Relaxed surfaces of TaCoSi (Pnma)

Miller indices refer to the conventional cell with roughly a = 6.2 Å, b = 3.6 Å, c = 6.9 Å. A slab's termination, or an adsorbate's site, needn't be the most stable one. Unless it was free, the lattice is the bulk crystal's, which may come from another functional.

A (210) slab (20 Co, 20 Si and 20 Ta atoms), relaxed in PBEsol:
60
Lattice="6.9596 0 0 0 9.5089 0 0 0 25.6949" pbc="T T F"
Si 6.125 2.357 7.385
Si 4.314 7.112 7.385
Ta 4.801 4.609 7.832
Ta 5.638 9.363 7.832
Co 3.961 1.871 8.159
Co 6.478 6.625 8.159
Co 0.392 4.104 8.301
Co 3.088 8.858 8.301
Si 2.603 3.609 8.648
Si 0.876 8.363 8.648
Ta 1.292 1.398 8.685
Ta 2.188 6.152 8.685
Si 4.26 0.418 9.869
Si 6.18 5.173 9.869
Ta 5.705 2.595 10.012
Ta 4.734 7.35 10.012
Co 3.926 4.604 10.389
Co 6.513 9.358 10.389
Co 3.009 2.148 10.573
Co 0.47 6.903 10.573
Ta 1.298 4.114 10.972
Ta 2.182 8.868 10.972
Si 0.801 1.569 11.205
Si 2.679 6.323 11.205
Si 4.303 3.173 12.142
Si 6.136 7.928 12.142
Ta 4.727 0.619 12.374
Ta 5.713 5.374 12.374
Co 6.523 2.636 12.77
Co 3.917 7.39 12.77
Co 0.437 0.125 12.925
Co 3.043 4.879 12.925
Ta 2.233 2.141 13.321
Ta 1.247 6.896 13.321
Si 0.823 4.342 13.553
Si 2.657 9.096 13.553
Si 6.159 1.192 14.49
Si 4.28 5.946 14.49
Ta 4.778 3.401 14.723
Ta 5.662 8.156 14.723
Co 3.95 0.612 15.122
Co 6.489 5.367 15.122
Co 0.446 2.911 15.306
Co 3.033 7.666 15.306
Ta 1.255 0.165 15.683
Ta 2.225 4.92 15.683
Si 2.7 2.342 15.826
Si 0.78 7.096 15.826
Ta 5.668 1.363 17.01
Si 6.083 3.906 17.047
Ta 4.772 6.117 17.01
Si 4.356 8.66 17.047
Co 3.872 3.411 17.393
Co 6.567 8.166 17.393
Co 2.998 0.89 17.536
Co 0.481 5.644 17.536
Ta 1.322 2.906 17.863
Ta 2.158 7.661 17.863
Si 0.834 0.403 18.309
Si 2.646 5.158 18.309

A (112) slab (20 Co, 20 Si and 20 Ta atoms), relaxed in PBEsol:
60
Lattice="7.1446 0 0 -3.4706 9.3507 0 0 0 25.423" pbc="T T F"
Si -0.755 7.073 7.418
Si 2.026 4.664 7.452
Co 0.533 8.916 7.708
Ta 4.004 6.292 7.942
Ta 5.946 1.675 8.056
Co 1.374 2.624 8.109
Co 4.077 3.757 8.164
Si 3.382 1.621 8.344
Ta -0.512 4.616 8.37
Si 2.675 8.474 8.373
Ta -2.005 9.188 8.439
Co 1.293 6.596 8.503
Co -1.109 6.889 9.758
Si 0.174 2.649 9.946
Si 4.692 5.072 10.014
Ta 2.206 4.301 10.076
Ta 0.686 8.958 10.096
Co 6.853 0.463 10.341
Co 2.158 1.592 10.379
Ta 4.794 2.482 10.545
Ta 3.298 7.171 10.646
Si 0.844 6.413 10.782
Co -0.504 4.585 11.009
Si -1.8 8.805 10.971
Co 4.19 4.771 12.128
Si 5.484 0.546 12.161
Si 2.824 2.96 12.208
Ta 0.339 2.191 12.472
Ta -1.165 6.806 12.475
Co 1.542 7.745 12.655
Co -3.176 8.871 12.768
Ta 3.002 0.459 12.948
Ta 1.498 5.074 12.951
Si -0.987 4.306 13.215
Co 4.792 2.494 13.295
Si 3.498 6.719 13.262
Co 2.341 2.68 14.414
Si 0.167 7.811 14.452
Si 0.993 0.853 14.641
Ta 5.684 0.095 14.777
Ta 4.187 4.784 14.878
Co -0.321 5.673 15.044
Co 2.129 6.802 15.082
Ta -0.369 2.965 15.347
Ta -2.32 7.658 15.327
Si 4.29 2.193 15.409
Si 1.663 4.616 15.477
Co 2.946 0.376 15.665
Co 0.544 0.67 16.92
Ta 0.372 7.428 16.984
Si 2.836 8.142 17.05
Ta 2.349 2.65 17.053
Si -1.545 5.644 17.079
Co 4.905 3.508 17.259
Co 0.463 4.642 17.314
Ta 3.036 5.59 17.367
Ta 4.978 0.974 17.481
Co -2.166 7.7 17.715
Si 2.592 0.192 18.005
Si -0.189 2.602 17.971

A (101) slab (12 Co, 12 Si and 12 Ta atoms), relaxed in PBEsol:
36
Lattice="3.6228 0 0 0 9.2928 0 0 0 27.2811" pbc="T T F"
Si 0.906 0.137 7.347
Ta 2.717 2.073 7.713
Ta 0.906 6.779 7.802
Si 0.906 3.833 8.227
Co 2.717 5.072 8.21
Co 2.717 8.934 8.658
Co 0.906 1.443 9.356
Si 2.717 6.796 9.594
Co 0.906 5.466 10.008
Ta 2.717 3.482 10.352
Si 2.717 0.869 10.601
Ta 0.906 8.278 10.623
Si 0.906 4.33 12.051
Ta 2.717 6.226 12.104
Ta 0.906 1.754 12.238
Co 2.717 9.056 12.696
Si 0.906 7.761 13.159
Co 2.717 3.737 13.27
Co 0.906 5.556 14.012
Si 2.717 1.532 14.122
Co 0.906 0.237 14.585
Ta 2.717 7.538 15.043
Ta 0.906 3.067 15.177
Si 2.717 4.963 15.23
Ta 2.717 1.014 16.658
Si 0.906 8.424 16.68
Ta 0.906 5.811 16.929
Co 2.717 3.827 17.273
Si 0.906 2.497 17.687
Co 2.717 7.849 17.925
Co 0.906 0.358 18.623
Co 0.906 4.221 19.071
Si 2.717 5.46 19.054
Ta 2.717 2.513 19.479
Ta 0.906 7.22 19.568
Si 2.717 9.155 19.934

A (013) slab (24 Co, 24 Si and 24 Ta atoms), relaxed in PBEsol:
72
Lattice="6.158 0 0 0 12.9058 0 0 0 25.4914" pbc="T T F"
Si 1.452 6.402 7.486
Si 1.627 12.855 7.486
Ta 0.041 4.242 7.73
Ta 3.038 10.695 7.73
Si 4.431 2.367 7.875
Si 4.806 8.82 7.875
Co 3.859 0.163 8.037
Co 2.13 2.139 7.953
Co 5.378 6.615 8.037
Co 0.949 8.592 7.953
Ta 3.198 4.629 8.316
Ta 6.039 11.082 8.316
Ta 0.108 1.076 9.292
Ta 2.971 7.529 9.292
Si 1.387 3.389 9.692
Co 0.886 5.593 9.709
Si 1.692 9.842 9.692
Co 2.193 12.046 9.709
Co 5.287 3.551 9.946
Co 3.95 10.004 9.946
Si 4.782 5.775 10.003
Si 4.455 12.228 10.003
Ta 3.225 1.644 10.203
Ta 6.012 8.097 10.203
Ta 2.982 4.508 11.356
Ta 0.097 10.961 11.356
Si 1.37 0.336 11.548
Si 1.709 6.789 11.548
Co 0.869 2.514 11.651
Co 2.21 8.967 11.651
Co 5.273 0.52 11.87
Co 3.964 6.973 11.87
Si 4.775 2.732 12.002
Si 4.462 9.185 12.002
Ta 6.036 5.031 12.176
Ta 3.201 11.484 12.176
Ta 2.957 1.422 13.316
Ta 0.122 7.874 13.316
Si 1.696 3.721 13.49
Si 1.383 10.174 13.49
Co 2.194 5.933 13.622
Co 0.885 12.386 13.622
Co 3.948 3.939 13.84
Co 5.289 10.392 13.84
Si 4.449 6.117 13.944
Si 4.788 12.57 13.944
Ta 6.061 1.944 14.135
Ta 3.176 8.397 14.135
Ta 0.146 4.809 15.288
Ta 2.933 11.262 15.288
Si 1.703 0.677 15.489
Co 2.208 2.902 15.545
Si 1.376 7.13 15.489
Co 0.871 9.355 15.545
Co 3.965 0.86 15.782
Si 4.466 3.064 15.799
Co 5.272 7.313 15.782
Si 4.771 9.516 15.799
Ta 3.187 5.377 16.2
Ta 6.05 11.83 16.2
Ta 0.119 1.823 17.176
Ta 2.96 8.276 17.176
Co 5.209 4.314 17.539
Co 0.78 6.29 17.455
Co 4.028 10.767 17.539
Co 2.299 12.743 17.455
Si 1.352 4.086 17.616
Si 1.727 10.539 17.616
Ta 3.12 2.211 17.761
Ta 6.117 8.664 17.761
Si 4.531 0.051 18.006
Si 4.706 6.504 18.006

A (012) slab (20 Co, 20 Si and 20 Ta atoms), relaxed in PBEsol:
60
Lattice="6.158 0 0 0 10.0466 0 0 0 26.8088" pbc="T T F"
Si 1.368 5.238 7.676
Co 0.808 7.456 7.719
Si 4.711 7.702 7.665
Ta 6.076 9.946 7.798
Co 5.29 5.546 8.144
Ta 0.118 3.036 8.239
Co 1.999 1.255 8.676
Si 4.327 1.464 8.845
Ta 3.182 3.75 8.775
Si 1.877 9.042 8.97
Ta 2.939 6.65 9.243
Co 4.028 9.281 9.249
Co 0.868 4.863 9.992
Ta 6.079 7.439 9.968
Si 4.793 5.126 10.252
Si 1.414 2.701 10.373
Ta 0.121 0.396 10.506
Co 5.302 2.932 10.589
Ta 3.224 1.088 11.224
Co 2.211 8.604 11.176
Si 4.469 8.86 11.461
Si 1.71 6.429 11.564
Ta 2.98 4.143 11.796
Co 3.967 6.685 11.812
Co 0.883 2.259 12.493
Ta 6.042 4.815 12.521
Si 4.785 2.517 12.748
Si 1.383 0.076 12.798
Co 5.294 0.336 13.087
Ta 0.122 7.845 13.074
Co 2.215 5.993 13.721
Ta 3.201 8.531 13.735
Si 4.462 6.253 14.01
Si 1.706 3.812 14.061
Ta 2.963 1.515 14.288
Co 3.962 4.071 14.316
Ta 6.059 2.187 15.013
Co 0.888 9.692 14.997
Si 4.789 9.947 15.245
Si 1.39 7.517 15.348
Ta 0.145 5.242 15.585
Co 5.29 7.773 15.633
Co 2.223 3.398 16.22
Ta 3.2 5.934 16.303
Si 4.493 3.628 16.436
Si 1.714 1.204 16.557
Co 3.947 1.467 16.817
Ta 3 8.937 16.841
Co 0.949 7.095 17.56
Ta 6.018 9.726 17.566
Si 4.956 7.334 17.839
Ta 0.103 2.58 18.034
Si 1.248 4.866 17.964
Co 5.078 5.075 18.132
Ta 3.197 3.294 18.57
Co 2.211 0.784 18.665
Ta 2.997 6.43 19.011
Si 4.447 1.092 19.133
Si 1.632 8.674 19.144
Co 3.887 8.92 19.089
